Relaxed structures: P63/mmc PtSn(10-11) on P63/mmc V2AlC(10-10)

4 cells of PtSn(10-11) on 3 of V2AlC(10-10), with [1-210] along [1-210]; the film is strained by +4.6% and +0.3% in the plane and −2.1% along its normal. The learned potential PET-MAD placed the film on the substrate, for up to three pairs of terminations. DFT then relaxed up to 6 Å on each side of the interface, with the rest of the substrate held and the rest of the film rigid, and the same atoms of each slab alone.

The interface (30 Al, 30 C, 32 Pt, 32 Sn and 60 V atoms), relaxed in r2SCAN+rVV10:
184
Lattice="8.6392 0 0 0 13.0966 0 0 0 38.4" pbc="T T F"
Al 0.002 9.816 7.587
Al 2.881 9.816 7.587
Al 5.761 9.816 7.587
V 1.446 7.647 8.4
V 4.325 7.647 8.4
V 7.205 7.647 8.4
V 1.446 11.99 8.402
V 4.326 11.99 8.402
V 7.205 11.99 8.402
C 0.004 0.123 8.913
C 2.884 0.123 8.913
C 5.763 0.123 8.913
C 0.003 6.417 8.915
C 2.883 6.417 8.915
C 5.763 6.417 8.915
V 1.443 1.114 9.853
V 4.323 1.114 9.853
V 7.203 1.114 9.853
V 1.443 5.427 9.856
V 4.323 5.427 9.856
V 7.203 5.427 9.856
Al 1.44 9.821 9.916
Al 4.32 9.821 9.916
Al 7.2 9.821 9.916
Al 0.003 3.272 10.655
Al 2.883 3.272 10.655
Al 5.763 3.272 10.655
V 0.002 7.655 10.664
V 2.882 7.655 10.664
V 5.762 7.655 10.664
V 0.003 11.988 10.666
V 2.883 11.988 10.666
V 5.763 11.988 10.666
C 1.441 0.045 11.503
C 4.321 0.045 11.503
C 7.2 0.045 11.503
C 1.441 6.504 11.504
C 4.321 6.504 11.504
C 7.2 6.504 11.504
V 0 1.147 12.347
V 2.88 1.147 12.347
V 5.76 1.147 12.347
V 0.001 5.403 12.347
V 2.881 5.403 12.347
V 5.761 5.403 12.347
Al 0 9.82 12.337
Al 2.88 9.82 12.337
Al 5.76 9.82 12.337
Al 1.441 3.274 13.143
Al 4.321 3.274 13.143
Al 7.2 3.274 13.143
V 1.44 7.665 13.131
V 4.32 7.665 13.131
V 7.2 7.665 13.131
V 1.441 11.982 13.13
V 4.321 11.982 13.13
V 7.201 11.982 13.13
C 0 0 13.976
C 2.88 0 13.976
C 5.76 0 13.976
C 0 6.548 13.976
C 2.88 6.548 13.976
C 5.76 6.548 13.976
V 1.439 1.117 14.807
V 4.321 1.126 14.828
V 7.197 1.111 14.811
V 1.439 5.441 14.826
V 7.192 5.443 14.827
Al 1.429 9.816 14.824
Al 4.331 9.818 14.795
Al 7.198 9.814 14.843
V 4.32 5.436 14.858
Al 2.844 3.284 15.588
Al 5.8 3.281 15.603
Al 8.635 3.274 15.578
V 0.007 11.952 15.63
V 2.884 11.979 15.615
V 5.747 11.969 15.617
V 0 7.679 15.656
V 2.875 7.655 15.654
V 5.742 7.665 15.654
C 1.454 13.087 16.447
C 7.181 13.071 16.45
C 1.444 6.571 16.506
C 4.306 6.582 16.544
C 7.174 6.578 16.497
C 4.318 13.073 16.479
V 8.632 1.101 17.233
Al 2.931 9.815 17.158
V 2.887 1.128 17.296
V 5.757 1.111 17.309
V 8.619 5.434 17.252
Al 5.772 9.812 17.341
V 2.873 5.435 17.353
V 5.752 5.438 17.362
Al 8.631 9.809 17.431
Al 4.318 3.276 17.864
Al 1.345 3.259 18.027
Al 7.292 3.246 18.058
V 1.495 11.982 18.109
V 4.279 11.97 18.137
V 7.163 11.971 18.09
V 4.248 7.693 18.236
V 7.191 7.655 18.203
V 1.412 7.638 18.252
C 0.001 13.04 18.904
C 8.607 6.523 18.967
C 5.743 12.941 19.022
C 2.872 13.04 19.007
C 2.822 6.604 19.151
C 5.739 6.694 19.156
Pt 2.339 9.864 19.477
V 7.186 1.023 19.687
V 1.414 1.085 19.653
V 1.337 5.374 19.72
V 7.201 5.4 19.702
V 4.329 0.924 19.852
V 4.299 5.535 19.861
Al 5.674 3.248 20.075
Al 2.945 3.264 20.074
Pt 0.053 11.639 20.428
Sn 8.438 9.011 20.483
Al 8.596 3.266 20.801
Pt 6.203 7.587 21.13
Pt 2.089 7.603 21.231
Sn 4.215 9.483 21.415
Pt 0.009 0.915 22.016
Pt 6.237 4.55 22.034
Pt 2.183 4.439 22.055
Sn 8.544 6.106 22.141
Pt 4.389 12.72 22.13
Sn 2.53 1.657 22.209
Sn 1.957 11.676 22.167
Sn 6.811 11.71 22.184
Sn 6.13 1.758 22.287
Sn 4.161 6.246 22.467
Pt 6.243 9.4 23.345
Pt 8.481 3.257 23.389
Pt 2.202 9.374 23.456
Pt 4.237 2.989 23.709
Sn 8.567 0.57 24.718
Sn 4.236 0.482 24.822
Pt 8.537 5.481 24.84
Sn 2.062 7.128 24.802
Sn 6.393 7.177 24.761
Pt 2.042 11.817 24.934
Pt 6.433 11.822 24.918
Pt 4.231 5.413 24.968
Sn 8.54 10.024 24.954
Sn 1.996 3.649 25.082
Sn 6.428 3.676 25.125
Sn 4.247 10.096 25.064
Pt 2.071 1.14 26.385
Pt 6.39 1.14 26.385
Pt 4.231 7.689 26.385
Pt 8.55 7.689 26.385
Sn 4.231 5.236 27.663
Sn 8.551 5.236 27.663
Sn 2.072 11.784 27.663
Sn 6.391 11.784 27.663
Pt 2.073 3.479 27.813
Pt 6.393 3.479 27.813
Pt 4.233 10.028 27.813
Pt 8.553 10.028 27.813
Sn 4.232 1.705 28.017
Sn 8.552 1.705 28.017
Sn 2.072 8.253 28.017
Sn 6.392 8.253 28.017
Pt 2.066 5.722 29.382
Pt 6.386 5.722 29.382
Pt 4.226 12.27 29.382
Pt 8.546 12.27 29.382
Sn 2.065 3.272 30.559
Sn 6.385 3.272 30.559
Sn 4.225 9.82 30.559
Sn 8.545 9.82 30.559
Pt 4.229 1.684 30.656
Pt 8.548 1.684 30.656
Pt 2.069 8.232 30.656
Pt 6.389 8.232 30.656
Sn 4.229 6.524 30.827
Sn 8.549 6.524 30.827
Sn 2.07 13.072 30.827
Sn 6.389 13.072 30.827

The strained slab of P63/mmc PtSn(10-11) alone (32 Pt and 32 Sn atoms), relaxed in r2SCAN+rVV10:
64
Lattice="8.6392 0 0 0 13.0966 0 0 0 24" pbc="T T F"
Pt 2.067 10.019 6.919
Pt 8.477 11.501 7.133
Sn 6.303 2.292 7.906
Sn 2.014 2.267 7.971
Sn 4.197 5.98 8.024
Sn 4.245 9.177 7.998
Sn 8.48 9.127 8.12
Pt 4.174 0.699 8.34
Pt 8.455 0.785 8.27
Sn 8.507 5.859 8.278
Pt 2.023 7.456 8.306
Pt 6.382 7.455 8.3
Sn 2.098 12.131 8.438
Sn 6.246 12.145 8.387
Pt 2.105 4.706 8.789
Pt 6.271 4.7 8.829
Pt 6.263 9.761 9.703
Pt 4.162 3.077 9.795
Pt 8.508 3.112 9.753
Pt 2 9.639 9.905
Sn 8.491 0.68 10.937
Sn 4.167 0.676 10.997
Sn 2.02 7.167 10.989
Sn 6.328 7.248 10.986
Pt 4.199 5.464 11.126
Pt 8.475 5.464 11.157
Pt 2.001 12.048 11.152
Pt 6.328 12.045 11.173
Sn 8.445 10.257 11.34
Sn 6.344 3.647 11.361
Sn 2.002 3.669 11.367
Sn 4.169 10.281 11.36
Pt 2.011 1.222 12.635
Pt 6.331 1.222 12.635
Pt 4.171 7.77 12.635
Pt 8.491 7.77 12.635
Sn 4.172 5.318 13.913
Sn 8.491 5.318 13.913
Sn 2.012 11.866 13.913
Sn 6.332 11.866 13.913
Pt 2.014 3.561 14.063
Pt 6.333 3.561 14.063
Pt 4.173 10.109 14.063
Pt 8.493 10.109 14.063
Sn 4.173 1.787 14.268
Sn 8.492 1.787 14.268
Sn 2.013 8.335 14.268
Sn 6.332 8.335 14.268
Pt 2.007 5.803 15.632
Pt 6.326 5.803 15.632
Pt 4.166 12.352 15.632
Pt 8.486 12.352 15.632
Sn 2.006 3.354 16.809
Sn 6.325 3.354 16.809
Sn 4.166 9.902 16.809
Sn 8.485 9.902 16.809
Pt 4.169 1.766 16.906
Pt 8.489 1.766 16.906
Pt 2.009 8.314 16.906
Pt 6.329 8.314 16.906
Sn 2.01 0.057 17.077
Sn 6.33 0.057 17.077
Sn 4.17 6.605 17.077
Sn 8.489 6.605 17.077

The interface (30 Al, 30 C, 32 Pt, 32 Sn and 60 V atoms), relaxed in r2SCAN+rVV10:
184
Lattice="8.6392 0 0 0 13.0966 0 0 0 38.4" pbc="T T F"
Al 0.002 9.816 7.136
Al 2.881 9.816 7.136
Al 5.761 9.816 7.136
V 1.446 7.647 7.948
V 4.325 7.647 7.948
V 7.205 7.647 7.948
V 1.446 11.99 7.95
V 4.326 11.99 7.95
V 7.205 11.99 7.95
C 0.004 0.123 8.462
C 2.884 0.123 8.462
C 5.763 0.123 8.462
C 0.003 6.417 8.463
C 2.883 6.417 8.463
C 5.763 6.417 8.463
V 1.443 1.114 9.401
V 4.323 1.114 9.401
V 7.203 1.114 9.401
V 1.443 5.427 9.405
V 4.323 5.427 9.405
V 7.203 5.427 9.405
Al 1.44 9.821 9.464
Al 4.32 9.821 9.464
Al 7.2 9.821 9.464
Al 0.003 3.272 10.204
Al 2.883 3.272 10.204
Al 5.763 3.272 10.204
V 0.002 7.655 10.213
V 2.882 7.655 10.213
V 5.762 7.655 10.213
V 0.003 11.988 10.215
V 2.883 11.988 10.215
V 5.763 11.988 10.215
C 1.441 0.045 11.052
C 4.321 0.045 11.052
C 7.2 0.045 11.052
C 1.441 6.504 11.052
C 4.321 6.504 11.052
C 7.2 6.504 11.052
V 0 1.147 11.895
V 2.88 1.147 11.895
V 5.76 1.147 11.895
V 0.001 5.403 11.895
V 2.881 5.403 11.895
V 5.761 5.403 11.895
Al 0 9.82 11.885
Al 2.88 9.82 11.885
Al 5.76 9.82 11.885
Al 1.441 3.274 12.691
Al 4.321 3.274 12.691
Al 7.2 3.274 12.691
V 1.44 7.665 12.68
V 4.32 7.665 12.68
V 7.2 7.665 12.68
V 1.441 11.982 12.678
V 4.321 11.982 12.678
V 7.201 11.982 12.678
C 0 0 13.524
C 2.88 0 13.524
C 5.76 0 13.524
C 0 6.548 13.524
C 2.88 6.548 13.524
C 5.76 6.548 13.524
V 1.44 1.118 14.379
V 4.317 1.115 14.368
V 7.203 1.115 14.368
V 1.44 5.434 14.377
V 4.32 5.435 14.372
V 7.2 5.435 14.373
Al 1.441 9.821 14.386
Al 4.32 9.821 14.387
Al 7.202 9.821 14.387
Al 5.76 3.271 15.145
Al 2.897 3.278 15.156
Al 8.623 3.278 15.156
V 0.003 7.674 15.184
V 2.879 7.674 15.183
V 5.761 7.677 15.174
V 0.004 11.969 15.167
V 2.878 11.969 15.167
V 5.761 11.963 15.165
C 1.441 6.584 16.044
C 4.317 6.565 16.023
C 7.204 6.566 16.023
C 1.441 13.082 16.017
C 4.311 13.077 16.008
C 7.211 13.077 16.008
V 5.761 1.086 16.824
V 5.761 5.43 16.828
V 0.002 1.111 16.868
V 2.881 1.111 16.868
V 0.006 5.449 16.863
V 2.876 5.449 16.862
Al 2.886 9.818 16.908
Al 5.761 9.821 16.907
Al 8.638 9.818 16.909
Al 1.442 3.272 17.503
Al 4.378 3.278 17.59
Al 7.145 3.277 17.589
V 1.442 7.678 17.732
V 4.331 7.652 17.684
V 7.192 7.653 17.686
V 1.443 11.985 17.653
V 4.318 11.979 17.651
V 7.205 11.978 17.651
C 5.762 6.609 18.553
C 2.899 6.67 18.601
C 8.625 6.672 18.605
C 5.762 12.94 18.564
C 0.002 12.963 18.575
C 2.883 12.964 18.575
V 4.351 1.047 19.203
V 7.174 1.046 19.202
V 4.337 5.495 19.28
V 7.189 5.493 19.276
V 1.443 0.906 19.425
V 1.443 5.564 19.369
Al 0.054 3.328 19.751
Al 2.832 3.325 19.752
Al 5.764 3.129 20.126
Sn 1.458 8.526 21.022
Sn 5.779 8.49 21.036
Pt 3.534 6.736 21.425
Pt 8.018 6.735 21.421
Pt 5.775 0.169 21.536
Sn 3.701 11.5 21.62
Sn 7.851 11.5 21.619
Sn 3.524 1.638 21.775
Sn 8.027 1.636 21.773
Sn 5.776 5.29 21.795
Pt 1.456 12.999 21.761
Sn 1.459 5.01 21.929
Pt 5.776 2.666 22.914
Pt 3.612 9.109 22.85
Pt 7.946 9.107 22.85
Pt 1.456 2.495 23.224
Sn 5.78 0.035 24.237
Sn 3.608 6.712 24.182
Sn 7.953 6.71 24.179
Sn 1.461 0.003 24.441
Pt 1.462 4.918 24.524
Pt 5.78 4.941 24.458
Sn 1.46 9.595 24.52
Sn 5.78 9.618 24.52
Pt 3.619 11.372 24.461
Pt 7.942 11.371 24.46
Sn 3.668 3.161 24.682
Sn 7.888 3.162 24.682
Pt 3.658 0.624 25.929
Pt 7.903 0.625 25.928
Pt 1.461 7.217 25.921
Pt 5.78 7.228 25.886
Sn 1.46 4.735 27.192
Sn 5.78 4.735 27.192
Sn 3.62 11.283 27.192
Sn 7.94 11.283 27.192
Pt 3.621 2.977 27.358
Pt 7.94 2.977 27.358
Pt 1.461 9.525 27.358
Pt 5.781 9.525 27.358
Sn 1.461 1.226 27.535
Sn 5.78 1.226 27.535
Sn 3.621 7.774 27.535
Sn 7.94 7.774 27.535
Pt 3.617 5.314 28.785
Pt 7.937 5.314 28.785
Pt 1.458 11.862 28.785
Pt 5.777 11.862 28.785
Sn 3.624 2.825 30.081
Sn 7.944 2.825 30.081
Sn 1.465 9.373 30.081
Sn 5.784 9.373 30.081
Pt 1.465 1.089 30.21
Pt 5.785 1.089 30.21
Pt 3.625 7.637 30.21
Pt 7.945 7.637 30.21
Sn 1.464 5.979 30.515
Sn 5.783 5.979 30.515
Sn 3.624 12.527 30.515
Sn 7.943 12.527 30.515
Pt 1.465 3.553 31.351
Pt 5.785 3.553 31.351
Pt 3.625 10.102 31.351
Pt 7.945 10.102 31.351

The strained slab of P63/mmc PtSn(10-11) alone (32 Pt and 32 Sn atoms), relaxed in r2SCAN+rVV10:
64
Lattice="8.6392 0 0 0 13.0966 0 0 0 23.04" pbc="T T F"
Sn 3.627 1.852 6.566
Sn 7.947 1.852 6.565
Sn 1.467 8.4 6.565
Sn 5.787 8.4 6.565
Pt 1.467 0.134 6.76
Pt 5.787 0.133 6.76
Sn 1.467 5.075 6.834
Sn 5.787 5.075 6.834
Pt 3.627 6.682 6.76
Pt 7.946 6.682 6.76
Sn 3.627 11.623 6.834
Sn 7.947 11.623 6.834
Pt 1.467 2.617 8.029
Pt 5.787 2.617 8.029
Pt 3.627 9.165 8.029
Pt 7.947 9.165 8.029
Sn 1.47 0.095 9.383
Sn 5.79 0.095 9.383
Sn 3.63 6.643 9.383
Sn 7.949 6.644 9.383
Pt 1.47 4.887 9.582
Pt 5.79 4.887 9.582
Pt 3.63 11.435 9.582
Pt 7.949 11.435 9.583
Sn 3.628 3.137 9.713
Sn 7.948 3.137 9.713
Sn 1.469 9.685 9.713
Sn 5.788 9.685 9.713
Pt 3.63 0.675 11.019
Pt 7.949 0.675 11.019
Pt 1.47 7.223 11.019
Pt 5.789 7.223 11.019
Sn 1.47 4.767 12.304
Sn 5.789 4.767 12.304
Sn 3.63 11.316 12.304
Sn 7.949 11.316 12.304
Pt 3.63 3.009 12.47
Pt 7.95 3.009 12.47
Pt 1.471 9.558 12.47
Pt 5.79 9.558 12.47
Sn 1.47 1.258 12.647
Sn 5.79 1.258 12.647
Sn 3.63 7.807 12.647
Sn 7.95 7.807 12.647
Pt 3.627 5.346 13.897
Pt 7.947 5.346 13.897
Pt 1.467 11.894 13.897
Pt 5.787 11.894 13.897
Sn 3.634 2.857 15.193
Sn 7.954 2.857 15.193
Sn 1.474 9.405 15.193
Sn 5.794 9.405 15.193
Pt 1.475 1.121 15.322
Pt 5.795 1.121 15.322
Pt 3.635 7.67 15.322
Pt 7.954 7.67 15.322
Sn 1.473 6.011 15.627
Sn 5.793 6.011 15.627
Sn 3.633 12.559 15.627
Sn 7.953 12.559 15.627
Pt 1.475 3.586 16.463
Pt 5.795 3.586 16.463
Pt 3.635 10.134 16.463
Pt 7.954 10.134 16.463
